Relaxed structures from a DFT study of CH3I adsorbed on Ru/Si-terminated CsCl-type RuSi(110)

They can include metastable forms and reference structures, such as a clean host or a free molecule. Learned potentials proposed many of the starting structures, and made any amorphous part.

A slab (CH3IRu32Si32), relaxed in rev-vdW-DF2 with the first 32 atoms held:
69
Lattice="10.1525 0 0 -3.3842 9.5719 0 0 0 25" pbc="T T F"
Ru 0.846 1.196 6
Si 3.384 1.196 6
Ru 5.922 1.196 6
Si 8.46 1.196 6
Si 0 3.59 6
Ru 2.538 3.59 6
Si 5.076 3.59 6
Ru 7.614 3.59 6
Ru -0.846 5.982 6
Si 1.692 5.982 6
Ru 4.23 5.982 6
Si 6.768 5.982 6
Si -1.692 8.375 6
Ru 0.846 8.375 6
Si 3.384 8.375 6
Ru 5.922 8.375 6
Si 0 0 8.072
Ru 2.538 0 8.072
Si 5.076 0 8.072
Ru 7.614 0 8.072
Ru -0.846 2.393 8.072
Si 1.692 2.393 8.072
Ru 4.23 2.393 8.072
Si 6.768 2.393 8.072
Si -1.692 4.786 8.072
Ru 0.846 4.786 8.072
Si 3.384 4.786 8.072
Ru 5.922 4.786 8.072
Ru -2.538 7.179 8.072
Si 0 7.179 8.072
Ru 2.538 7.179 8.072
Si 5.076 7.179 8.072
Ru 0.883 1.17 10.125
Ru 5.922 1.192 10.093
Ru 2.532 3.588 10.091
Ru 7.616 3.588 10.082
Ru -0.842 5.985 10.093
Ru 4.23 5.983 10.082
Ru 0.811 8.4 10.12
Ru 5.922 8.381 10.092
Si 3.391 1.206 10.203
Si 8.456 1.199 10.184
Si -0.003 3.593 10.184
Si 5.079 3.594 10.174
Si 1.695 5.978 10.181
Si 6.765 5.979 10.174
Si -1.698 8.366 10.203
Si 3.39 8.374 10.182
Ru 7.613 0 12.135
Ru -0.847 2.393 12.12
Ru 4.246 2.421 12.123
Ru 0.846 4.788 12.135
Ru 5.923 4.785 12.119
Ru 2.538 7.178 12.115
Ru 7.594 7.154 12.123
Si 5.101 0.01 12.215
Si 1.69 2.421 12.222
Si -0.001 7.152 12.216
Ru -0.841 9.568 12.236
Si 6.741 9.565 12.222
Si 6.78 2.404 12.291
Si 3.392 4.805 12.291
Si 8.454 4.771 12.29
Si 5.061 7.166 12.291
I 2.42 0.048 14.969
H 0.799 7.596 15.248
H 1.667 9.178 15.375
C 0.803 8.593 15.7
H 0.705 8.56 16.788

A slab (CH3IRu32Si32), relaxed in rev-vdW-DF2 with the first 32 atoms held:
69
Lattice="10.1525 0 0 -3.3842 9.5719 0 0 0 25" pbc="T T F"
Ru 0.846 1.196 6
Si 3.384 1.196 6
Ru 5.922 1.196 6
Si 8.46 1.196 6
Si 0 3.59 6
Ru 2.538 3.59 6
Si 5.076 3.59 6
Ru 7.614 3.59 6
Ru -0.846 5.982 6
Si 1.692 5.982 6
Ru 4.23 5.982 6
Si 6.768 5.982 6
Si -1.692 8.375 6
Ru 0.846 8.375 6
Si 3.384 8.375 6
Ru 5.922 8.375 6
Si 0 0 8.072
Ru 2.538 0 8.072
Si 5.076 0 8.072
Ru 7.614 0 8.072
Ru -0.846 2.393 8.072
Si 1.692 2.393 8.072
Ru 4.23 2.393 8.072
Si 6.768 2.393 8.072
Si -1.692 4.786 8.072
Ru 0.846 4.786 8.072
Si 3.384 4.786 8.072
Ru 5.922 4.786 8.072
Ru -2.538 7.179 8.072
Si 0 7.179 8.072
Ru 2.538 7.179 8.072
Si 5.076 7.179 8.072
Ru 0.851 1.199 10.093
Ru 5.922 1.197 10.082
Ru 2.503 3.614 10.12
Ru 7.614 3.596 10.092
Ru -0.809 5.956 10.125
Ru 4.229 5.977 10.093
Ru 0.84 8.374 10.092
Ru 5.924 8.374 10.082
Si 3.387 1.192 10.181
Si 8.457 1.193 10.174
Si -0.007 3.58 10.203
Si 5.082 3.588 10.181
Si 1.699 5.992 10.203
Si 6.764 5.984 10.184
Si -1.696 8.379 10.184
Si 3.387 8.38 10.174
Ru 2.537 0.002 12.135
Ru 7.615 -0.001 12.118
Ru 4.23 2.393 12.115
Ru 9.285 2.368 12.123
Ru 5.92 4.786 12.135
Ru -2.539 7.18 12.12
Ru 2.554 7.207 12.123
Si 1.691 2.366 12.215
Ru 0.851 4.782 12.237
Si 3.409 4.796 12.216
Si 8.433 4.779 12.222
Si -0.002 7.207 12.222
Si 5.084 0.019 12.291
Si 6.753 2.38 12.291
Si 5.088 7.19 12.291
Si 6.762 9.557 12.291
I 0.744 4.861 14.969
H 2.205 2.621 15.326
H 3.301 4.06 15.294
C 2.378 3.634 15.7
H 2.334 3.692 16.791

A slab (CH3IRu32Si32), relaxed in rev-vdW-DF2 with the first 32 atoms held:
69
Lattice="10.1525 0 0 -3.3842 9.5719 0 0 0 25" pbc="T T F"
Ru 0.846 1.196 6
Si 3.384 1.196 6
Ru 5.922 1.196 6
Si 8.46 1.196 6
Si 0 3.59 6
Ru 2.538 3.59 6
Si 5.076 3.59 6
Ru 7.614 3.59 6
Ru -0.846 5.982 6
Si 1.692 5.982 6
Ru 4.23 5.982 6
Si 6.768 5.982 6
Si -1.692 8.375 6
Ru 0.846 8.375 6
Si 3.384 8.375 6
Ru 5.922 8.375 6
Si 0 0 8.072
Ru 2.538 0 8.072
Si 5.076 0 8.072
Ru 7.614 0 8.072
Ru -0.846 2.393 8.072
Si 1.692 2.393 8.072
Ru 4.23 2.393 8.072
Si 6.768 2.393 8.072
Si -1.692 4.786 8.072
Ru 0.846 4.786 8.072
Si 3.384 4.786 8.072
Ru 5.922 4.786 8.072
Ru -2.538 7.179 8.072
Si 0 7.179 8.072
Ru 2.538 7.179 8.072
Si 5.076 7.179 8.072
Ru 0.843 1.198 10.084
Ru 5.928 1.196 10.094
Ru 2.535 3.595 10.094
Ru 7.575 3.617 10.12
Ru -0.845 5.976 10.093
Ru 4.27 5.953 10.122
Ru 0.848 8.373 10.084
Ru 5.915 8.374 10.092
Si 3.382 1.194 10.174
Si 8.463 1.193 10.183
Si 0.003 3.588 10.182
Si 5.07 3.579 10.199
Si 1.688 5.984 10.183
Si 6.776 5.994 10.196
Si -1.688 8.382 10.171
Si 3.382 8.378 10.183
Ru 2.541 0.003 12.117
Ru 4.217 2.378 12.124
Ru 9.303 2.396 12.118
Ru 0.841 4.787 12.137
Ru -2.523 7.205 12.117
Ru 2.545 7.175 12.118
Ru 4.231 9.57 12.137
Si 6.77 2.362 12.222
Si -1.672 4.794 12.228
Si 3.354 4.777 12.221
Ru 5.929 4.786 12.245
Si 5.078 7.201 12.23
Si 0.007 0.018 12.287
Si 1.679 2.384 12.293
Si 0.015 7.192 12.287
Si 1.687 9.556 12.293
I 5.782 4.635 14.978
H 6.807 7.112 15.246
H -2.016 5.888 15.372
C 7.134 6.173 15.702
H 7.038 6.181 16.792

A slab (CH3IRu32Si32), relaxed in rev-vdW-DF2 with the first 32 atoms held:
69
Lattice="10.1525 0 0 -3.3842 9.5719 0 0 0 25" pbc="T T F"
Ru 0.846 1.196 6
Si 3.384 1.196 6
Ru 5.922 1.196 6
Si 8.46 1.196 6
Si 0 3.59 6
Ru 2.538 3.59 6
Si 5.076 3.59 6
Ru 7.614 3.59 6
Ru -0.846 5.982 6
Si 1.692 5.982 6
Ru 4.23 5.982 6
Si 6.768 5.982 6
Si -1.692 8.375 6
Ru 0.846 8.375 6
Si 3.384 8.375 6
Ru 5.922 8.375 6
Si 0 0 8.072
Ru 2.538 0 8.072
Si 5.076 0 8.072
Ru 7.614 0 8.072
Ru -0.846 2.393 8.072
Si 1.692 2.393 8.072
Ru 4.23 2.393 8.072
Si 6.768 2.393 8.072
Si -1.692 4.786 8.072
Ru 0.846 4.786 8.072
Si 3.384 4.786 8.072
Ru 5.922 4.786 8.072
Ru -2.538 7.179 8.072
Si 0 7.179 8.072
Ru 2.538 7.179 8.072
Si 5.076 7.179 8.072
Ru 0.843 1.198 10.084
Ru 5.929 1.195 10.094
Ru 2.536 3.594 10.094
Ru 7.573 3.617 10.123
Ru -0.844 5.974 10.092
Ru 4.268 5.955 10.12
Ru 0.848 8.373 10.084
Ru 5.916 8.374 10.092
Si 3.382 1.193 10.174
Si 8.463 1.193 10.183
Si 0.003 3.589 10.182
Si 5.069 3.58 10.199
Si 1.688 5.984 10.183
Si 6.777 5.993 10.197
Si -1.688 8.381 10.171
Si 3.382 8.378 10.182
Ru 2.539 0.003 12.117
Ru 4.22 2.376 12.124
Ru 9.301 2.398 12.118
Ru 0.845 4.786 12.137
Ru -2.518 7.202 12.118
Ru 2.541 7.178 12.118
Ru 4.233 9.568 12.137
Si 6.77 2.361 12.222
Si -1.671 4.796 12.232
Si 3.355 4.778 12.223
Ru 5.918 4.794 12.245
Si 5.076 7.2 12.225
Si 0.007 0.019 12.286
Si 1.679 2.382 12.292
Si 0.015 7.191 12.288
Si 1.687 9.557 12.292
I 5.839 4.604 14.98
H 7.636 6.598 15.206
H 5.963 7.265 15.402
C 6.665 6.48 15.697
H 6.753 6.383 16.784
